Relaxed point defects in Ag2CdSnTe4 (I-42m)

Each is one defect in a periodic cell, named by the atoms that it adds and removes. Nearby atoms may have rearranged, and its site needn't be the most stable one. Unless it was free, the lattice is the bulk crystal's, which may come from another functional.

Ag in place of one Te atom (Ag13Cd6Sn6Te23, charge +1), relaxed in r2SCAN:
48
Lattice="3.2289 -9.6866 -6.5151 3.2289 9.6866 -6.5151 9.6866 -3.2289 6.5151" pbc="T T T"
Ag 6.338 -3.335 -9.582
Ag 7.138 0.674 -9.547
Te 8.061 -4.939 -8.195
Te 4.781 -1.648 -8.118
Te 11.268 -1.516 -8.129
Te 4.958 4.86 -8.127
Sn 6.616 0.169 -6.883
Sn 6.457 -6.482 -6.518
Cd 9.625 -3.245 -6.489
Cd 3.27 3.21 -6.464
Cd 3.194 -3.244 -6.416
Te 7.953 -1.524 -5.006
Te 4.929 1.474 -4.989
Te 11.311 -4.886 -4.862
Te 8.068 -7.987 -4.784
Te 4.95 -4.866 -4.794
Te 14.414 -1.743 -4.793
Te 4.699 7.922 -4.797
Te 11.332 1.515 -4.742
Te 7.982 4.887 -4.723
Ag 6.596 -9.918 -3.599
Ag 3.02 -6.31 -3.559
Ag 6.496 -3.109 -3.26
Ag 9.533 -0.083 -3.291
Ag 3.28 0.008 -3.309
Ag 6.365 3.088 -3.311
Ag 9.731 -6.424 -3.176
Ag 12.923 3.172 -3.179
Ag 9.633 6.5 -3.158
Ag 12.795 -3.323 -3.113
Te 11.316 -8.107 -1.655
Te 8.158 -4.702 -1.671
Te 4.852 -1.575 -1.65
Te 11.259 -1.556 -1.681
Te 1.666 1.612 -1.683
Te 8.077 1.641 -1.691
Te 11.247 4.799 -1.665
Sn 9.717 -9.643 0.003
Sn 3.309 -3.175 0.013
Sn 9.762 -3.147 0.036
Sn 9.665 3.192 0.01
Cd 6.501 0.028 0.056
Cd 6.94 -5.969 0.481
Te 11.233 -4.808 1.738
Te 8.093 -1.667 1.723
Te 11.272 1.625 1.669
Ag 9.708 -0.023 3.256
Cd 9.694 -3.232 6.471

Ag in place of one Te atom (Ag13Cd6Sn6Te23, charge -1), relaxed in r2SCAN:
48
Lattice="3.2289 -9.6866 -6.5151 3.2289 9.6866 -6.5151 9.6866 -3.2289 6.5151" pbc="T T T"
Te 7.857 -1.456 -11.245
Ag 6.374 -3.185 -9.63
Ag 7.111 0.643 -9.426
Te 11.211 -1.569 -8.259
Te 8.043 -4.891 -8.23
Te 4.906 4.791 -8.193
Te 4.736 -1.697 -7.984
Sn 6.594 0.161 -6.787
Sn 6.455 -6.459 -6.559
Cd 9.621 -3.195 -6.524
Cd 3.293 3.215 -6.454
Sn 12.912 -0.138 -6.444
Sn 6.385 6.495 -6.398
Te 11.359 -4.804 -4.881
Te 7.976 -1.536 -4.934
Te 4.881 1.466 -4.905
Te 11.226 1.509 -4.866
Te 8.119 -7.917 -4.842
Te 4.991 -4.861 -4.797
Te 8.005 4.741 -4.841
Te 14.66 -1.799 -4.734
Ag 6.632 -9.748 -3.557
Ag 3.15 -6.304 -3.47
Ag 6.383 3.095 -3.276
Ag 9.563 6.431 -3.277
Ag 9.81 -6.396 -3.221
Ag 6.502 -3.122 -3.225
Ag 3.267 -0.056 -3.243
Ag 9.58 -0.056 -3.24
Ag 12.855 3.06 -3.236
Ag 12.94 -3.296 -3.124
Te 8.224 -4.689 -1.697
Te 11.309 -1.577 -1.681
Te 1.655 1.662 -1.747
Te 11.224 4.777 -1.742
Te 11.23 -8.143 -1.618
Te 4.826 -1.653 -1.622
Te 8.075 1.628 -1.64
Sn 9.792 -3.144 0.042
Cd 6.46 -0.023 0.027
Sn 9.68 3.222 0.009
Cd 12.806 -6.543 0.133
Cd 6.959 -5.973 0.398
Te 8.096 -1.676 1.72
Te 11.3 1.673 1.679
Te 11.193 -4.832 1.782
Ag 9.663 0.052 3.235
Cd 9.663 -3.236 6.338

Ag in place of one Te atom (Ag13Cd6Sn6Te23, charge -3), loosely relaxed in r2SCAN:
48
Lattice="3.2289 -9.6866 -6.5151 3.2289 9.6866 -6.5151 9.6866 -3.2289 6.5151" pbc="T T T"
Cd 6.488 0.004 -12.951
Te 8.109 -1.299 -11.035
Ag 6.481 -3.105 -9.659
Ag 7.368 0.981 -9.192
Te 8.11 -4.888 -8.247
Te 11.382 -1.591 -8.164
Te 4.869 4.974 -8.079
Te 4.722 -1.718 -8.018
Cd 9.165 2.565 -7.706
Sn 6.52 0.106 -6.68
Sn 6.505 -6.45 -6.548
Cd 9.64 -3.144 -6.512
Cd 3.284 3.2 -6.468
Sn 12.818 0.012 -6.153
Sn 6.545 6.403 -6.134
Te 10.939 1.916 -5.11
Te 8.4 4.46 -5.124
Te 8.224 -7.923 -4.894
Te 5.031 -4.748 -4.886
Te 11.386 -4.758 -4.827
Te 8.016 -1.532 -4.832
Te 4.869 1.536 -4.795
Te 14.841 -1.624 -4.519
Ag 9.767 0.109 -3.368
Ag 6.589 3.269 -3.402
Ag 9.588 6.309 -3.358
Ag 12.734 3.1 -3.309
Ag 9.793 -6.324 -3.164
Ag 3.235 -0.07 -3.225
Ag 6.777 -9.37 -3.053
Ag 3.401 -6.072 -3.14
Ag 6.583 -3.173 -3.109
Ag 13.009 -3.2 -3.137
Te 11.279 -1.567 -1.693
Te 1.641 1.639 -1.665
Te 11.151 -8.213 -1.59
Te 8.03 -4.928 -1.571
Te 4.78 -1.706 -1.578
Te 8.132 1.656 -1.642
Te 11.28 4.843 -1.604
Cd 12.743 -6.559 0.043
Sn 9.675 -3.263 -0.048
Cd 6.501 -0.065 -0.039
Sn 9.692 3.243 0.063
Te 11.193 -4.844 1.748
Te 8.113 -1.684 1.706
Te 11.333 1.696 1.731
Ag 9.671 0.042 3.273

Ag in place of one Te atom (Ag13Cd6Sn6Te23, charge -2, atomic moments summing to 0.6 μB), relaxed in r2SCAN:
48
Lattice="3.2289 -9.6866 -6.5151 3.2289 9.6866 -6.5151 9.6866 -3.2289 6.5151" pbc="T T T"
Cd 6.488 0 -12.965
Te 8.107 -1.292 -11.039
Ag 6.503 -3.132 -9.684
Ag 7.374 1.003 -9.134
Te 8.123 -4.891 -8.241
Te 11.396 -1.591 -8.169
Te 4.841 4.953 -8.103
Te 4.819 -1.653 -8.028
Cd 9.168 2.533 -7.493
Sn 6.562 0.135 -6.606
Sn 6.507 -6.445 -6.548
Cd 9.671 -3.166 -6.513
Cd 3.257 3.194 -6.485
Sn 12.873 0.01 -6.213
Sn 6.501 6.406 -6.164
Te 10.981 1.865 -5.115
Te 8.353 4.463 -5.145
Te 8.198 -7.912 -4.857
Te 5.036 -4.746 -4.865
Te 11.412 -4.762 -4.823
Te 8.035 -1.544 -4.831
Te 4.846 1.521 -4.805
Te 14.812 -1.617 -4.551
Ag 9.759 0.111 -3.354
Ag 6.572 3.247 -3.414
Ag 9.584 6.296 -3.369
Ag 12.753 3.152 -3.315
Ag 9.824 -6.33 -3.182
Ag 3.348 -6.08 -3.197
Ag 3.21 -0.073 -3.193
Ag 6.766 -9.397 -3.054
Ag 13.012 -3.188 -3.126
Ag 6.552 -3.142 -3.102
Te 11.233 -1.612 -1.677
Te 1.636 1.654 -1.665
Te 11.211 -8.174 -1.604
Te 8.018 -4.934 -1.631
Te 4.761 -1.695 -1.574
Te 8.111 1.648 -1.64
Te 11.267 4.845 -1.617
Cd 12.811 -6.512 0.034
Sn 9.626 -3.283 -0.04
Cd 6.477 -0.053 -0.016
Sn 9.694 3.231 0.05
Te 11.202 -4.831 1.713
Te 8.097 -1.69 1.709
Te 11.334 1.689 1.723
Ag 9.676 0.034 3.253

Ag in place of one Sn atom (Ag13Cd6Sn5Te24, charge -3), relaxed in r2SCAN:
48
Lattice="3.2289 -9.6866 -6.5151 3.2289 9.6866 -6.5151 9.6866 -3.2289 6.5151" pbc="T T T"
Cd 6.435 0.01 -12.958
Ag 6.418 -3.215 -9.724
Ag 9.658 0.047 -9.746
Te 8.05 -4.856 -8.18
Te 4.896 -1.552 -8.204
Te 11.294 -1.615 -8.203
Te 8.013 1.556 -8.187
Te 4.851 4.861 -8.176
Cd 3.317 -3.144 -6.623
Cd 9.618 3.135 -6.609
Sn 6.449 -6.423 -6.516
Ag 6.464 -0.029 -6.515
Sn 12.896 -0.034 -6.526
Cd 9.597 -3.172 -6.408
Cd 3.301 3.144 -6.388
Te 8.053 -8.042 -4.875
Te 11.335 -4.872 -4.869
Te 4.86 -4.845 -4.859
Te 11.336 1.577 -4.851
Te 8.027 -1.572 -4.839
Te 14.478 -1.564 -4.783
Te 4.903 1.543 -4.848
Te 8.055 4.863 -4.848
Te 4.881 8.026 -4.81
Ag 9.685 -6.441 -3.264
Ag 6.523 -3.229 -3.284
Ag 9.68 -0.056 -3.305
Ag 3.24 0.062 -3.278
Ag 6.389 3.215 -3.308
Ag 12.913 3.227 -3.256
Ag 3.285 -6.453 -3.211
Ag 12.911 -3.272 -3.209
Te 8.1 1.643 -1.753
Te 11.255 -8.1 -1.652
Te 4.814 -1.653 -1.714
Te 11.302 -1.607 -1.657
Te 8.099 -4.829 -1.63
Te 1.613 1.638 -1.637
Te 11.265 4.817 -1.646
Cd 6.463 0.012 -0.058
Sn 3.233 -3.234 -0.007
Sn 9.736 -3.237 -0.022
Sn 9.652 3.191 -0.004
Te 8.119 -1.638 1.64
Te 11.291 -4.821 1.682
Te 11.278 1.653 1.651
Ag 6.463 -3.218 3.249
Ag 9.686 0.019 3.258

Ag in place of one Sn atom (Ag13Cd6Sn5Te24, charge -2, atomic moments summing to 0.7 μB), relaxed in r2SCAN:
48
Lattice="3.2289 -9.6866 -6.5151 3.2289 9.6866 -6.5151 9.6866 -3.2289 6.5151" pbc="T T T"
Cd 6.44 0.004 -12.965
Ag 6.412 -3.21 -9.744
Te 8.032 -4.842 -8.195
Te 4.884 -1.56 -8.193
Te 11.287 -1.601 -8.197
Te 8.013 1.558 -8.173
Te 4.867 4.846 -8.177
Cd 3.287 -3.162 -6.61
Cd 9.632 3.142 -6.604
Sn 6.449 -6.44 -6.522
Ag 6.455 -0.028 -6.534
Sn 12.896 -0.03 -6.516
Sn 6.459 6.445 -6.512
Cd 9.587 -3.151 -6.423
Cd 3.316 3.136 -6.411
Te 8.068 -8.031 -4.881
Te 11.323 -4.863 -4.878
Te 4.877 -4.842 -4.873
Te 14.487 -1.57 -4.793
Te 8.003 -1.539 -4.815
Te 4.923 1.522 -4.821
Te 11.335 1.576 -4.845
Te 8.058 4.861 -4.847
Te 4.889 8.035 -4.81
Ag 9.695 -6.441 -3.259
Ag 6.509 -3.223 -3.269
Ag 9.689 -0.055 -3.28
Ag 3.231 0.053 -3.269
Ag 6.394 3.226 -3.295
Ag 12.919 3.216 -3.252
Ag 6.444 -9.621 -3.24
Ag 3.296 -6.457 -3.234
Ag 12.908 -3.278 -3.225
Te 11.251 -8.111 -1.659
Te 4.796 -1.66 -1.704
Te 11.307 -1.631 -1.657
Te 1.611 1.637 -1.651
Te 8.107 1.656 -1.736
Te 11.273 4.82 -1.657
Te 8.1 -4.824 -1.647
Cd 6.462 0.001 -0.058
Sn 9.717 -3.244 -0.01
Sn 9.668 3.208 -0.008
Te 8.115 -1.639 1.645
Te 11.287 -4.821 1.68
Te 11.284 1.642 1.652
Ag 6.453 -3.214 3.254
Ag 9.683 0.018 3.256

Cd in place of one Te atom (Ag12Cd7Sn6Te23, charge +2), relaxed in r2SCAN:
48
Lattice="3.2289 -9.6866 -6.5151 3.2289 9.6866 -6.5151 9.6866 -3.2289 6.5151" pbc="T T T"
Ag 6.389 -3.306 -9.649
Cd 7.509 1.091 -9.057
Te 8.065 -4.915 -8.21
Te 4.761 -1.671 -8.182
Te 11.229 -1.506 -8.188
Te 4.931 4.801 -8.162
Sn 6.456 -6.467 -6.553
Sn 6.412 -0.049 -6.618
Cd 9.676 -3.271 -6.527
Cd 3.214 3.223 -6.477
Te 11.348 -4.864 -4.869
Te 14.429 -1.691 -4.89
Te 7.993 -1.606 -4.931
Te 4.862 1.499 -4.901
Te 4.73 7.908 -4.888
Te 8.057 -7.95 -4.795
Te 4.972 -4.829 -4.827
Te 11.311 1.492 -4.756
Te 7.974 4.849 -4.735
Ag 6.58 -9.897 -3.675
Ag 3.017 -6.258 -3.633
Ag 6.38 3.088 -3.259
Ag 9.761 -6.416 -3.228
Ag 12.857 -3.257 -3.186
Ag 6.479 -3.17 -3.165
Ag 9.545 -0.086 -3.244
Ag 3.213 -0.025 -3.24
Ag 12.924 3.148 -3.218
Ag 9.609 6.481 -3.177
Te 11.294 -8.115 -1.686
Te 8.189 -4.742 -1.669
Te 11.271 -1.587 -1.686
Te 8.068 1.619 -1.661
Te 1.643 1.656 -1.711
Te 11.251 4.79 -1.708
Te 4.828 -1.597 -1.632
Sn 9.673 -9.641 -0.043
Sn 3.292 -3.246 -0.013
Sn 9.756 -3.153 0.035
Sn 9.678 3.202 -0.012
Cd 12.841 -6.496 0.067
Cd 6.483 0.005 0.075
Cd 6.946 -5.976 0.485
Te 11.24 -4.82 1.721
Te 8.085 -1.686 1.723
Te 11.266 1.645 1.673
Ag 9.682 -0.008 3.215
Cd 9.695 -3.237 6.424

Cd in place of one Te atom (Ag12Cd7Sn6Te23, charge -2), loosely relaxed in r2SCAN:
48
Lattice="3.2289 -9.6866 -6.5151 3.2289 9.6866 -6.5151 9.6866 -3.2289 6.5151" pbc="T T T"
Cd 6.459 -0.004 -12.982
Te 8.027 -1.41 -11.108
Ag 6.403 -3.138 -9.657
Cd 7.897 1.508 -8.867
Te 8.035 -4.924 -8.269
Te 11.258 -1.675 -8.22
Te 4.817 4.874 -8.123
Te 4.637 -1.773 -8.042
Sn 6.434 0.025 -6.768
Sn 6.448 -6.485 -6.583
Cd 9.557 -3.224 -6.516
Cd 3.247 3.138 -6.452
Sn 12.822 -0.181 -6.246
Sn 6.413 6.404 -6.244
Te 11.087 1.742 -5.011
Te 8.229 4.582 -5.013
Te 8.216 -7.891 -4.918
Te 11.381 -4.78 -4.871
Te 5.054 -4.726 -4.911
Te 7.967 -1.535 -4.897
Te 4.853 1.459 -4.843
Te 14.834 -1.677 -4.524
Ag 6.804 -9.647 -3.428
Ag 3.226 -6.004 -3.406
Ag 6.47 3.187 -3.373
Ag 9.693 0.023 -3.346
Ag 12.762 3.093 -3.253
Ag 9.586 6.347 -3.333
Ag 9.855 -6.369 -3.182
Ag 12.979 -3.231 -3.153
Ag 3.197 -0.077 -3.241
Ag 6.527 -3.099 -3.125
Te 8.14 -4.807 -1.691
Te 11.243 -1.608 -1.686
Te 1.59 1.62 -1.698
Te 8.097 1.629 -1.666
Te 11.114 -8.292 -1.616
Te 4.716 -1.702 -1.588
Te 11.26 4.838 -1.627
Cd 6.247 -6.73 -0.59
Cd 6.462 -0.075 -0.051
Cd 12.684 -6.634 0.027
Sn 9.7 -3.251 -0.001
Sn 9.675 3.215 0.019
Te 11.178 -4.878 1.738
Te 8.091 -1.688 1.684
Te 11.307 1.669 1.689
Ag 9.647 0.036 3.23

Cd in place of one Te atom (Ag12Cd7Sn6Te23, charge +1, atomic moments summing to 0.6 μB), relaxed in r2SCAN:
48
Lattice="3.2289 -9.6866 -6.5151 3.2289 9.6866 -6.5151 9.6866 -3.2289 6.5151" pbc="T T T"
Ag 6.389 -3.257 -9.665
Cd 7.533 1.098 -9.149
Te 8.047 -4.904 -8.219
Te 11.192 -1.539 -8.218
Te 4.92 4.762 -8.184
Te 4.775 -1.651 -8.14
Sn 6.451 -6.463 -6.553
Sn 6.494 0.034 -6.636
Cd 9.63 -3.258 -6.503
Cd 3.236 3.196 -6.454
Te 11.35 -4.85 -4.88
Te 14.417 -1.66 -4.886
Te 7.977 -1.615 -4.889
Te 4.843 1.483 -4.867
Te 4.766 7.941 -4.883
Te 8.096 -7.932 -4.825
Te 4.978 -4.815 -4.838
Te 11.3 1.482 -4.776
Te 7.97 4.833 -4.759
Ag 6.607 -9.852 -3.668
Ag 3.057 -6.267 -3.635
Ag 6.373 3.097 -3.263
Ag 9.782 -6.407 -3.219
Ag 12.882 -3.263 -3.187
Ag 9.561 -0.089 -3.239
Ag 3.206 -0.026 -3.217
Ag 12.912 3.131 -3.209
Ag 9.605 6.469 -3.194
Ag 6.479 -3.175 -3.15
Te 11.284 -8.122 -1.668
Te 8.19 -4.75 -1.659
Te 11.279 -1.598 -1.674
Te 1.621 1.647 -1.688
Te 8.069 1.62 -1.671
Te 11.24 4.78 -1.707
Te 4.817 -1.613 -1.628
Sn 9.639 -9.682 -0.061
Sn 3.256 -3.27 -0.025
Sn 9.762 -3.164 0.044
Sn 9.669 3.194 -0.006
Cd 12.854 -6.478 0.067
Cd 6.481 0.002 0.057
Cd 6.932 -5.999 0.471
Te 11.231 -4.831 1.739
Te 8.086 -1.682 1.722
Te 11.277 1.649 1.672
Ag 9.686 0.001 3.222
Cd 9.668 -3.245 6.457

Cd in place of one Sn atom (Ag12Cd7Sn5Te24, charge -2), relaxed in r2SCAN:
48
Lattice="3.2289 -9.6866 -6.5151 3.2289 9.6866 -6.5151 9.6866 -3.2289 6.5151" pbc="T T T"
Cd 6.438 0.004 -12.973
Ag 6.433 -3.223 -9.749
Te 8.04 -4.859 -8.182
Te 4.852 -1.592 -8.225
Te 11.308 -1.606 -8.201
Te 8.05 1.592 -8.205
Te 4.853 4.868 -8.184
Cd 3.28 -3.18 -6.589
Cd 9.645 3.166 -6.569
Sn 6.45 -6.437 -6.519
Cd 6.453 -0.024 -6.512
Sn 12.9 -0.028 -6.522
Sn 6.459 6.448 -6.519
Cd 9.621 -3.192 -6.449
Cd 3.279 3.165 -6.437
Te 8.057 -8.041 -4.873
Te 4.871 -4.851 -4.859
Te 11.33 -4.875 -4.87
Te 8.061 -1.598 -4.813
Te 14.484 -1.565 -4.799
Te 4.869 1.586 -4.815
Te 11.343 1.576 -4.845
Te 8.057 4.876 -4.843
Te 4.886 8.027 -4.82
Ag 9.689 -6.447 -3.265
Ag 6.499 -3.234 -3.266
Ag 3.227 0.044 -3.26
Ag 9.691 -0.028 -3.279
Ag 6.42 3.234 -3.284
Ag 6.445 -9.655 -3.247
Ag 3.267 -6.443 -3.23
Ag 12.903 -3.254 -3.238
Te 11.252 -8.109 -1.661
Te 4.805 -1.656 -1.702
Te 11.288 -1.628 -1.658
Te 8.103 1.649 -1.728
Te 11.265 4.814 -1.652
Te 8.103 -4.831 -1.644
Te 1.609 1.64 -1.643
Sn 9.719 -3.243 -0.013
Cd 6.461 0.004 -0.046
Sn 9.664 3.2 0
Te 8.119 -1.641 1.647
Te 11.287 -4.817 1.681
Te 11.276 1.643 1.653
Ag 9.685 -6.453 3.256
Ag 6.47 -3.215 3.251
Ag 9.686 0.014 3.257

Cd in place of one Sn atom (Ag12Cd7Sn5Te24, charge -1, atomic moments summing to 0.7 μB), relaxed in r2SCAN:
48
Lattice="3.2289 -9.6866 -6.5151 3.2289 9.6866 -6.5151 9.6866 -3.2289 6.5151" pbc="T T T"
Cd 6.441 0.003 -12.973
Ag 6.426 -3.226 -9.768
Te 8.03 -4.836 -8.188
Te 4.846 -1.605 -8.218
Te 11.299 -1.595 -8.194
Te 8.058 1.599 -8.195
Te 4.868 4.853 -8.184
Cd 9.658 3.176 -6.557
Sn 6.443 -6.449 -6.519
Cd 6.464 -0.022 -6.521
Sn 12.898 -0.021 -6.515
Sn 6.461 6.445 -6.517
Cd 9.628 -3.182 -6.448
Cd 3.283 3.175 -6.44
Te 8.067 -8.029 -4.879
Te 11.328 -4.877 -4.869
Te 4.88 -4.846 -4.866
Te 8.056 -1.595 -4.8
Te 14.484 -1.569 -4.801
Te 4.872 1.582 -4.807
Te 11.342 1.575 -4.833
Te 8.054 4.875 -4.837
Te 4.89 8.031 -4.819
Ag 6.457 -9.644 -3.256
Ag 9.69 -6.446 -3.257
Ag 6.49 -3.232 -3.259
Ag 3.225 0.043 -3.257
Ag 9.694 -0.036 -3.265
Ag 6.41 3.239 -3.279
Ag 3.275 -6.452 -3.247
Ag 12.902 -3.263 -3.245
Te 11.246 -8.12 -1.672
Te 8.101 -4.827 -1.652
Te 4.795 -1.658 -1.706
Te 11.305 -1.64 -1.657
Te 1.608 1.636 -1.652
Te 8.103 1.656 -1.727
Te 11.276 4.824 -1.665
Cd 12.936 -6.432 -0.061
Sn 9.706 -3.25 -0.006
Cd 6.456 -0.007 -0.048
Sn 9.675 3.218 -0.014
Te 8.118 -1.638 1.645
Te 11.289 -4.814 1.679
Te 11.266 1.644 1.652
Ag 9.694 -6.462 3.259
Ag 6.46 -3.21 3.252
Ag 9.686 0.009 3.257

Sn in place of one Te atom (Ag12Cd6Sn7Te23, charge -2), relaxed in r2SCAN:
48
Lattice="3.2289 -9.6866 -6.5151 3.2289 9.6866 -6.5151 9.6866 -3.2289 6.5151" pbc="T T T"
Cd 6.477 0.011 -12.876
Ag 6.461 -3.152 -9.752
Ag 6.419 3.361 -9.64
Sn 8.071 1.624 -8.537
Te 8.016 -4.902 -8.209
Te 11.337 -1.74 -8.244
Te 4.707 4.921 -8.24
Te 4.81 -1.63 -8.127
Sn 6.592 0.088 -6.709
Cd 9.546 3.064 -6.651
Sn 6.444 -6.469 -6.506
Cd 9.622 -3.228 -6.501
Sn 12.868 -0.126 -6.487
Cd 3.267 3.182 -6.49
Sn 6.368 6.414 -6.471
Te 8.109 -8.019 -4.866
Te 7.992 -1.595 -4.854
Te 4.9 1.508 -4.878
Te 11.308 1.583 -4.89
Te 8.073 4.832 -4.874
Te 4.876 -4.866 -4.838
Te 11.348 -4.851 -4.838
Te 14.595 -1.501 -4.723
Te 4.963 8.14 -4.707
Ag 12.979 -3.222 -3.259
Ag 9.684 -0.018 -3.317
Ag 6.439 3.216 -3.32
Ag 6.607 -9.675 -3.171
Ag 9.714 -6.423 -3.217
Ag 6.457 -3.23 -3.22
Ag 3.248 0.008 -3.224
Te 11.283 -1.63 -1.691
Te 8.124 1.657 -1.709
Te 11.217 -8.16 -1.643
Te 8.083 -4.831 -1.638
Te 4.782 -1.673 -1.644
Te 1.616 1.62 -1.646
Te 11.298 4.861 -1.581
Cd 6.466 -0.004 -0.053
Cd 12.866 -6.496 0.004
Sn 9.698 -3.233 -0.045
Sn 9.688 3.223 0.013
Te 8.14 -1.627 1.645
Te 11.265 -4.784 1.68
Te 11.304 1.661 1.684
Ag 9.582 -6.378 3.181
Ag 6.533 -3.286 3.175
Ag 9.7 0.024 3.272

Sn in place of one Ag atom (Ag11Cd6Sn7Te24, charge +3), loosely relaxed in r2SCAN:
48
Lattice="3.2289 -9.6866 -6.5151 3.2289 9.6866 -6.5151 9.6866 -3.2289 6.5151" pbc="T T T"
Ag 6.482 -3.264 -9.774
Te 8.017 -4.874 -8.155
Te 4.868 -1.671 -8.199
Te 11.311 -1.577 -8.202
Te 8.055 1.544 -8.177
Te 4.837 4.892 -8.193
Sn 6.523 -6.58 -6.549
Cd 9.688 -3.243 -6.51
Sn 6.323 -0.066 -6.462
Te 11.397 -4.821 -4.859
Te 8.013 -1.592 -4.86
Te 8.119 -8.022 -4.802
Te 4.923 -4.836 -4.834
Te 14.449 -1.63 -4.847
Te 11.244 1.542 -4.844
Te 4.874 1.619 -4.811
Te 8.056 4.853 -4.784
Te 4.907 7.971 -4.841
Ag 6.49 -9.692 -3.352
Sn 3.223 -6.459 -3.269
Ag 9.779 -6.408 -3.279
Ag 3.201 0.054 -3.258
Ag 6.469 -3.176 -3.168
Ag 9.613 -0.028 -3.227
Ag 6.443 3.246 -3.203
Ag 9.705 6.462 -3.231
Ag 12.92 -3.269 -3.149
Te 11.301 -8.113 -1.714
Te 8.136 -4.818 -1.719
Te 11.225 -1.662 -1.699
Te 4.807 -1.567 -1.689
Te 1.595 1.665 -1.687
Te 8.09 1.658 -1.681
Te 11.295 4.793 -1.682
Sn 9.622 -9.591 -0.074
Cd 0.109 -0.104 -0.058
Cd 12.774 -6.397 -0.015
Cd 6.529 -6.329 0.037
Sn 3.377 -3.199 0.03
Sn 9.662 -3.228 0.009
Cd 12.809 -0.114 0.044
Cd 6.512 0 0.021
Sn 9.692 3.218 -0.015
Te 11.252 -4.78 1.708
Te 8.104 -1.66 1.691
Te 11.302 1.667 1.656
Ag 9.618 -6.479 3.153
Ag 9.703 0.015 3.179

Sn in place of one Ag atom (Ag11Cd6Sn7Te24, charge +2, atomic moments summing to 0.7 μB), relaxed in r2SCAN:
48
Lattice="3.2289 -9.6866 -6.5151 3.2289 9.6866 -6.5151 9.6866 -3.2289 6.5151" pbc="T T T"
Ag 6.493 -3.244 -9.776
Te 8.073 -4.867 -8.214
Te 4.887 -1.616 -8.227
Te 11.304 -1.573 -8.205
Te 8.106 1.487 -8.104
Te 4.736 4.949 -8.084
Sn 6.532 -6.524 -6.598
Cd 9.692 -3.236 -6.51
Sn 6.383 -0.083 -6.448
Te 4.981 -4.778 -4.961
Te 11.371 -4.844 -4.856
Te 14.412 -1.669 -4.919
Te 8.092 -8.009 -4.844
Te 8.039 -1.614 -4.818
Te 11.302 1.545 -4.811
Te 4.887 1.581 -4.806
Te 8.054 4.875 -4.794
Te 4.888 8.033 -4.833
Ag 6.505 -9.676 -3.348
Sn 3.224 -6.424 -3.256
Ag 9.737 -6.416 -3.284
Ag 6.47 -3.218 -3.169
Ag 12.883 -3.247 -3.17
Ag 3.218 0.019 -3.245
Ag 9.647 -0.019 -3.228
Ag 6.481 3.214 -3.241
Te 11.27 -8.11 -1.72
Te 8.11 -4.852 -1.685
Te 11.225 -1.658 -1.664
Te 4.797 -1.622 -1.679
Te 8.099 1.638 -1.669
Te 1.619 1.664 -1.712
Te 11.269 4.805 -1.684
Sn 9.631 -9.619 -0.066
Cd 12.822 -6.398 -0.075
Cd 0.079 -0.065 -0.071
Sn 9.655 -3.252 0.011
Sn 3.304 -3.2 0.047
Cd 6.48 -0.014 0.008
Sn 9.689 3.216 -0.006
Cd 6.505 -6.396 0.069
Cd 12.811 -0.104 0.096
Te 11.284 -4.795 1.679
Te 8.101 -1.66 1.681
Te 11.276 1.672 1.696
Ag 9.646 -6.429 3.171
Ag 9.68 0.004 3.206
Ag 6.468 -3.207 3.284

Sn in place of one Cd atom (Ag12Cd5Sn7Te24, charge +2), relaxed in r2SCAN:
48
Lattice="3.2289 -9.6866 -6.5151 3.2289 9.6866 -6.5151 9.6866 -3.2289 6.5151" pbc="T T T"
Ag 6.453 -3.206 -9.73
Ag 6.471 3.232 -9.732
Te 8.016 -4.903 -8.201
Te 4.856 -1.578 -8.191
Te 11.304 -1.615 -8.217
Te 8.028 1.582 -8.157
Te 4.835 4.864 -8.2
Cd 9.644 -3.238 -6.504
Sn 6.445 -0.025 -6.498
Cd 3.231 3.177 -6.507
Cd 9.694 3.23 -6.5
Sn 6.469 -6.431 -6.441
Te 14.525 -1.591 -4.857
Te 4.871 8.051 -4.85
Te 8.059 -8.044 -4.829
Te 4.854 -4.865 -4.819
Te 11.325 -4.855 -4.826
Te 8.041 -1.585 -4.826
Te 4.884 1.576 -4.819
Te 11.351 1.555 -4.827
Te 8.029 4.886 -4.813
Ag 6.459 -3.225 -3.256
Ag 3.22 -0.017 -3.282
Ag 9.677 0 -3.257
Ag 6.455 3.221 -3.25
Ag 6.446 -9.657 -3.239
Ag 9.69 -6.445 -3.241
Ag 12.92 -3.226 -3.248
Te 11.293 -8.1 -1.705
Te 8.08 -4.825 -1.688
Te 4.823 -1.62 -1.697
Te 11.271 -1.637 -1.701
Te 1.619 1.621 -1.681
Te 8.117 1.66 -1.694
Te 11.258 4.805 -1.668
Sn 9.653 -9.653 -0.088
Sn 3.283 -3.269 -0.077
Cd 12.912 -6.452 0
Sn 9.699 -3.255 -0.04
Cd 6.476 -0.001 0
Sn 12.907 6.442 -0.012
Sn 9.639 3.168 0.089
Te 8.137 -1.654 1.638
Te 11.27 -4.812 1.662
Te 11.32 1.637 1.702
Ag 9.695 -6.444 3.233
Ag 6.479 -3.192 3.229
Ag 9.683 -0.008 3.226
